Relaxed surfaces of TlKBiF6 (Pc)

Miller indices refer to the conventional cell with roughly a = 18.5 Å, b = 5.7 Å, c = 5.7 Å, beta = 89.8°. A slab's termination, or an adsorbate's site, needn't be the most stable one. Unless it was free, the lattice is the bulk crystal's, which may come from another functional.

A (100) slab (4 Bi, 24 F, 4 K and 4 Tl atoms), relaxed in r2SCAN with the first 20 atoms held:
36
Lattice="5.7184 0 0 0 5.7329 0 0 0 34.0436" pbc="T T F"
F 5.514 1.033 12.956
F 2.655 4.7 12.956
K 2.898 1.438 13.875
K 0.039 4.295 13.875
F 1.404 0.067 15.639
F 1.385 2.795 15.608
F 4.245 2.937 15.608
F 4.263 5.666 15.639
Bi 0.142 1.43 16.91
Bi 3.001 4.303 16.91
F 1.358 0.069 18.249
F 1.371 2.802 18.235
F 4.23 2.931 18.235
F 4.217 5.664 18.249
K 2.872 1.436 19.962
K 0.013 4.297 19.962
F 4.384 0.072 21.739
F 1.525 5.661 21.739
F 4.366 2.811 21.76
F 1.507 2.922 21.76
Tl 5.474 4.472 8.146
F 3.197 3.747 8.935
F 0.253 2.201 8.985
F 3.983 0.355 10.298
F 0.994 5.266 10.325
Tl 0.036 1.476 10.931
Tl 2.881 4.266 10.928
F 2.008 2.302 11.5
F 4.854 3.423 11.5
Bi 5.61 1.434 23.06
Bi 2.757 4.299 23.063
F 4.313 0.1 24.355
F 4.322 2.758 24.368
F 1.556 2.889 24.373
F 1.548 5.719 24.361
Tl 2.869 1.432 25.979

A (010) slab (8 Bi, 48 F, 8 K and 8 Tl atoms), relaxed in r2SCAN with the first 26 atoms held:
72
Lattice="5.7184 0 0 -0.0223 18.4836 0 0 0 26.9151" pbc="T T F"
F 5.492 16.4 11.624
Tl 2.861 3.092 11.99
Bi 5.598 6.312 12.025
K 2.85 9.394 12.027
Bi 0.12 12.446 12.021
K 2.876 15.481 12.029
Tl 5.69 18.445 12.029
F 0.145 2.016 12.432
F 1.88 17.883 12.965
F 4.362 4.963 13.383
F 4.343 7.595 13.402
F 1.348 11.12 13.393
F 1.363 13.748 13.387
F 1.503 4.963 13.532
F 1.484 7.595 13.513
F 4.207 11.12 13.522
F 4.222 13.748 13.529
F 4.739 17.883 13.95
F 3.004 2.016 14.483
Tl 0.002 3.092 14.925
Bi 2.738 6.312 14.89
K -0.009 9.394 14.888
Bi 2.979 12.446 14.894
K 0.016 15.481 14.886
Tl 2.831 18.445 14.887
F 2.633 16.4 15.291
F 2.519 1.502 7.942
F 2.628 4.494 8.069
F 0.901 6.816 8.186
F 4.904 12.1 8.194
F 4.665 17.57 8.275
Tl 0.599 3.129 8.461
F 2.844 10.053 8.51
K 0.113 9.324 8.985
Tl 2.872 18.293 9.064
Bi 2.678 6.316 9.211
Bi 3.062 12.054 9.224
K 5.62 15.336 9.206
F 2.341 16.308 9.486
F 1.08 0.467 10.14
F 1.434 5.002 10.371
F 4.169 13.588 10.534
F 4.241 10.993 10.603
F 4.193 5.111 10.67
F 1.595 7.565 10.707
F 4.548 7.74 10.707
F 1.38 11.089 10.651
F 1.316 13.704 10.668
F 3.833 0.41 10.971
F 0.974 0.41 15.944
F 1.334 5.111 16.245
F 4.455 7.565 16.208
F 1.689 7.74 16.208
F 4.175 13.704 16.247
F 1.382 10.993 16.312
F 4.239 11.089 16.264
F 1.31 13.588 16.382
F 4.293 5.002 16.544
F 3.939 0.467 16.775
F 5.2 16.308 17.43
Bi 5.537 6.316 17.704
Bi 0.203 12.054 17.691
K 2.761 15.336 17.709
K 2.972 9.324 17.93
Tl 0.013 18.293 17.851
F 5.703 10.053 18.406
Tl 3.459 3.129 18.454
F 1.806 17.57 18.64
F 3.76 6.816 18.73
F 2.045 12.1 18.721
F 5.487 4.494 18.846
F 5.378 1.502 18.973

A (100) slab (4 Bi, 24 F, 4 K and 4 Tl atoms), relaxed in r2SCAN with the first 18 atoms held:
36
Lattice="5.7184 0 0 0 5.7329 0 0 0 32.4312" pbc="T T F"
F 1.385 2.795 12.92
F 4.245 2.937 12.92
F 1.404 0.067 12.95
F 4.263 5.666 12.95
Bi 0.142 1.43 14.222
Bi 3.001 4.303 14.222
F 1.371 2.802 15.547
F 4.23 2.931 15.547
F 1.358 0.069 15.561
F 4.217 5.664 15.561
K 2.872 1.436 17.274
K 0.013 4.297 17.274
F 4.384 0.072 19.051
F 4.366 2.811 19.072
F 1.507 2.922 19.072
F 1.525 5.661 19.051
Bi 5.62 1.434 20.356
Bi 2.761 4.299 20.356
F 4.076 0.36 7.336
F 1.217 5.373 7.336
Tl 0.114 1.374 8.161
Tl 2.973 4.359 8.161
F 2.109 2.324 8.453
F 4.968 3.409 8.453
F 5.55 1.055 10.259
F 2.691 4.678 10.259
K 2.894 1.429 11.208
K 0.034 4.303 11.208
F 1.891 2.575 21.57
F 4.751 3.158 21.57
F 4.104 0.374 21.652
F 1.245 5.359 21.652
Tl 2.592 1.407 23.602
Tl 5.451 4.326 23.602
F 0.479 2.217 24.021
F 3.338 3.516 24.021
